Relaxed structures: P21/c As2Se3(010) on R-3 BaSnF6(01-12)

2 cells of As2Se3(010) on 3 of BaSnF6(01-12), with [100] along [2-201]; the film is strained by +3.8% and −1.1% in the plane and −0.7% along its normal. The learned potential PET-MAD placed the film on the substrate, for up to three pairs of terminations. DFT then relaxed up to 6 Å on each side of the interface, with the rest of the substrate held and the rest of the film rigid, and the same atoms of each slab alone.

The interface (40 As, 18 Ba, 108 F, 60 Se and 18 Sn atoms), relaxed in r2SCAN+rVV10:
244
Lattice="4.8797 7.32 0 -9.7594 7.32 0 0 0 57.6" pbc="T T F"
F -6.445 6.936 6.694
F -1.565 6.936 6.694
F 3.314 6.936 6.694
F 0.232 1.645 7.687
F -4.647 8.965 7.687
F 0.232 8.965 7.687
F -4.201 5.899 7.958
F 0.679 5.899 7.958
F -4.201 13.219 7.958
Sn -5.532 7.311 8.339
Sn -0.653 7.311 8.339
Sn 4.227 7.311 8.339
Ba -3.043 3.636 8.639
Ba 1.837 3.636 8.639
Ba -3.043 10.956 8.639
F -7.046 8.46 9.007
F -2.166 8.46 9.007
F 2.714 8.46 9.007
F -6.557 5.864 9.322
F -1.677 5.864 9.322
F 3.203 5.864 9.322
F -0.685 3.308 9.893
F -5.565 10.628 9.893
F -0.685 10.628 9.893
F 0.084 0.346 10.166
F -4.796 7.666 10.166
F 0.084 7.666 10.166
F -3.935 5.145 10.86
F 0.944 5.145 10.86
F -3.935 12.465 10.86
F -3.341 2.564 11.191
F 1.539 2.564 11.191
F -3.341 9.884 11.191
Ba -7.311 7.314 11.61
Ba -2.431 7.314 11.61
Ba 2.449 7.314 11.61
Sn -0.016 3.664 11.73
Sn -4.896 10.984 11.73
Sn -0.016 10.984 11.73
F -1.595 4.735 12.213
F -6.475 12.055 12.213
F -1.595 12.055 12.213
F -0.954 2.158 12.581
F -5.834 9.478 12.581
F -0.954 9.478 12.581
F -4.951 6.905 13.064
F -0.071 6.905 13.064
F -4.951 14.225 13.064
F -4.203 4.075 13.523
F 0.676 4.075 13.523
F -4.203 11.395 13.523
F -8.2 8.822 14.006
F -3.32 8.822 14.006
F 1.56 8.822 14.006
F -7.577 6.233 14.365
F -2.698 6.233 14.365
F 2.182 6.233 14.365
Ba -1.832 3.66 14.878
Sn -9.151 7.32 14.878
Sn -4.272 7.32 14.878
Sn 0.608 7.32 14.878
Ba -6.712 10.98 14.878
Ba -1.832 10.98 14.878
F -0.966 1.087 15.391
F -5.846 8.407 15.391
F -0.966 8.407 15.391
F -5.223 5.818 15.751
F -0.343 5.818 15.751
F -5.223 13.138 15.751
F 0.54 3.245 16.233
F -4.34 10.565 16.233
F 0.54 10.565 16.233
F -8.472 7.735 16.692
F -3.593 7.735 16.692
F 1.287 7.735 16.692
F -2.71 5.162 17.175
F 2.17 5.162 17.175
F -2.71 12.482 17.175
F -2.087 2.573 17.534
F -6.967 9.893 17.534
F -2.087 9.893 17.534
Sn -3.661 3.66 18.047
Sn 1.219 3.66 18.047
Ba -6.101 7.32 18.047
Ba -1.221 7.32 18.047
Ba 3.659 7.32 18.047
Sn -3.661 10.98 18.047
F -5.235 4.747 18.56
F -0.356 4.747 18.56
F -5.235 12.067 18.56
F 0.267 2.158 18.92
F -4.613 9.478 18.92
F 0.267 9.478 18.92
F -8.609 6.905 19.403
F -3.729 6.905 19.403
F 1.15 6.905 19.403
F -2.982 4.075 19.861
F 1.898 4.075 19.861
F -2.982 11.395 19.861
F -7.004 8.812 20.4
F -2.116 8.817 20.397
F 2.775 8.815 20.39
F -6.365 6.235 20.724
F -1.47 6.24 20.689
F 3.417 6.239 20.71
Sn -7.948 7.293 21.216
Sn -3.05 7.288 21.207
Sn 1.836 7.296 21.211
Ba -0.598 3.64 21.257
Ba -5.499 10.965 21.275
Ba -0.616 10.962 21.265
F -4.619 8.37 21.742
F 0.265 8.363 21.745
F 0.25 1.049 21.776
F -4.03 5.806 22.048
F 0.885 5.797 22.046
F -4.018 13.125 22.079
F -3.133 3.228 22.657
F 1.793 3.225 22.654
F -3.157 10.561 22.679
F -7.293 7.64 23.064
F -2.413 7.636 23.057
F 2.476 7.643 23.072
F -1.46 5.127 23.349
F -6.324 5.082 23.539
F -6.277 12.41 23.534
F -0.875 9.801 23.814
F -5.728 9.837 23.925
F -0.887 2.55 23.962
Ba -4.958 7.317 24.276
Ba -0.062 7.279 24.29
Ba 4.838 7.29 24.35
Sn -2.426 3.732 24.445
Sn -7.301 10.949 24.489
Sn -2.407 10.908 24.482
F 1.025 4.948 24.742
F -3.869 5.016 24.81
F -3.77 12.243 24.956
F -3.229 9.245 25.18
F -8.151 9.3 25.178
F 1.585 9.47 25.25
F -1.498 4.557 25.932
F -1.406 11.236 26.102
F -6.491 11.475 26.145
Se -1.656 1.915 27.835
Se 0.715 5.475 27.831
Se -7.162 5.974 28.01
Se -4.692 9.657 28.039
As 0.932 8.973 28.594
As -1.54 5.272 28.706
As -4.178 7.414 28.812
As -1.823 11.015 28.803
Se -8.11 9.236 28.87
Se -5.674 12.948 28.93
Se -4.461 3.747 29.772
Se -1.976 7.431 29.837
As 1.865 5.55 29.929
As -0.544 1.84 29.953
As -7.636 7.152 30.046
As -5.207 10.85 30.075
Se 1.394 7.816 30.646
Se -1.02 4.09 30.738
Se -5.358 7.395 30.892
Se -2.934 11.122 30.929
Se 1.579 2.405 32.738
Se 4.019 6.065 32.738
Se -2.815 5.751 33.032
Se -0.375 9.411 33.032
As -8.371 6.376 33.629
As -5.931 10.036 33.629
Se -1.801 2.46 33.829
As -5.682 4.34 33.822
Se 0.639 6.12 33.829
As -3.242 8 33.822
As 0.418 2.508 34.849
As 2.858 6.168 34.849
Se -5.459 7.95 34.842
Se -3.019 11.611 34.842
As -2.264 4.547 35.045
As 0.176 8.207 35.045
Se -8.923 7.581 35.641
Se -6.483 11.241 35.641
Se -4.517 4.241 35.93
Se -2.077 7.901 35.93
Se -1.729 1.967 37.695
Se 0.711 5.627 37.695
Se -7.098 5.933 37.989
Se -4.658 9.593 37.989
As -1.538 5.313 38.577
As 0.902 8.973 38.577
As -4.228 7.342 38.774
Se -8.11 9.226 38.782
As -1.788 11.002 38.774
Se -5.67 12.886 38.782
As -0.57 1.854 39.805
Se -4.449 3.735 39.793
As 1.87 5.514 39.805
Se -2.009 7.395 39.793
As -7.649 7.144 40
As -5.209 10.804 40
Se -0.992 4.103 40.591
Se 1.448 7.763 40.591
Se -5.398 7.456 40.88
Se -2.958 11.116 40.88
Se 1.579 2.405 42.653
Se 4.019 6.065 42.653
Se -2.815 5.751 42.946
Se -0.375 9.411 42.946
As -8.371 6.376 43.544
As -5.931 10.036 43.544
Se -1.801 2.46 43.744
As -5.682 4.34 43.736
Se 0.639 6.12 43.744
As -3.242 8 43.736
As 0.418 2.508 44.764
As 2.858 6.168 44.764
Se -5.459 7.95 44.757
Se -3.019 11.611 44.757
As -2.264 4.547 44.96
As 0.176 8.207 44.96
Se -8.923 7.581 45.555
Se -6.483 11.241 45.555
Se -4.517 4.241 45.845
Se -2.077 7.901 45.845
Se -1.867 1.912 47.694
Se 0.573 5.572 47.694
Se -7.253 5.899 47.901
Se -4.813 9.559 47.901
As -1.686 5.271 48.577
As 0.753 8.931 48.577
As -4.369 7.303 48.703
As -1.929 10.963 48.703
Se -8.255 9.209 48.791
Se -5.815 12.869 48.791
Se -4.596 3.703 49.739
Se -2.156 7.362 49.739
As -0.715 1.834 49.793
As 1.725 5.494 49.793
As -7.77 7.077 49.929
As -5.33 10.737 49.929
Se -1.151 4.087 50.598
Se 1.289 7.747 50.598
Se -5.521 7.394 50.79
Se -3.081 11.054 50.79

The strained slab of P21/c As2Se3(010) alone (40 As and 60 Se atoms), relaxed in r2SCAN+rVV10:
100
Lattice="4.8797 7.32 0 -9.7594 7.32 0 0 0 38.4" pbc="T T F"
Se -1.727 1.905 7.707
Se 0.713 5.564 7.707
Se -7.159 5.946 7.911
Se -4.719 9.605 7.912
As -1.537 5.29 8.553
As 0.903 8.949 8.552
As -4.236 7.357 8.71
As -1.796 11.017 8.709
Se -8.138 9.218 8.752
Se -5.698 12.878 8.753
Se -4.466 3.741 9.729
Se -2.027 7.401 9.729
As -0.582 1.844 9.802
As 1.858 5.504 9.802
As -7.661 7.14 9.933
As -5.222 10.801 9.934
Se -1.036 4.1 10.581
Se 1.403 7.76 10.58
Se -5.392 7.401 10.801
Se -2.952 11.062 10.8
Se -8.05 9.77 12.651
Se -5.61 13.43 12.651
Se -2.684 5.796 12.945
Se -0.244 9.456 12.945
As -8.241 6.42 13.542
As -5.801 10.08 13.542
Se -1.67 2.505 13.742
As -5.552 4.384 13.735
Se 0.77 6.165 13.742
As -3.112 8.044 13.735
As 0.549 2.552 14.762
As 2.988 6.212 14.762
Se -5.329 7.995 14.755
Se -2.889 11.655 14.755
As -2.133 4.591 14.958
As 0.307 8.251 14.958
Se -8.792 7.625 15.554
Se -6.353 11.285 15.554
Se -4.387 4.285 15.843
Se -1.947 7.945 15.843
Se -1.599 2.012 17.608
Se 0.841 5.672 17.608
Se -6.967 5.977 17.902
Se -4.528 9.637 17.902
As -1.408 5.357 18.49
As 1.032 9.017 18.49
As -4.098 7.387 18.687
Se -7.98 9.271 18.695
As -1.658 11.047 18.687
Se -5.54 12.931 18.695
As -0.44 1.898 19.719
Se -4.318 3.78 19.706
As 2 5.558 19.719
Se -1.878 7.439 19.706
As -7.518 7.189 19.913
As -5.078 10.849 19.913
Se -0.862 4.148 20.505
Se 1.578 7.808 20.505
Se -5.267 7.501 20.793
Se -2.828 11.161 20.793
Se -8.05 9.77 22.566
Se -5.61 13.43 22.566
Se -2.684 5.796 22.86
Se -0.244 9.456 22.86
As -8.241 6.42 23.456
As -5.801 10.08 23.456
As -5.552 4.384 23.649
As -3.112 8.044 23.649
Se -1.67 2.505 23.657
Se 0.77 6.165 23.657
As 0.549 2.552 24.677
As 2.988 6.212 24.677
Se -5.329 7.995 24.67
Se -2.889 11.655 24.67
As -2.133 4.591 24.873
As 0.307 8.251 24.873
Se -8.792 7.625 25.468
Se -6.353 11.285 25.468
Se -4.387 4.285 25.758
Se -1.947 7.945 25.758
Se -1.736 1.957 27.607
Se 0.703 5.617 27.607
Se -7.123 5.943 27.814
Se -4.683 9.603 27.814
As -1.556 5.316 28.49
As 0.884 8.976 28.49
As -4.239 7.347 28.616
As -1.799 11.007 28.616
Se -8.124 9.253 28.704
Se -5.684 12.913 28.704
As -0.585 1.878 29.706
Se -4.466 3.747 29.652
As 1.855 5.538 29.706
Se -2.026 7.407 29.652
As -7.639 7.121 29.842
As -5.199 10.781 29.842
Se -1.021 4.132 30.511
Se 1.419 7.792 30.511
Se -5.391 7.439 30.703
Se -2.951 11.099 30.703
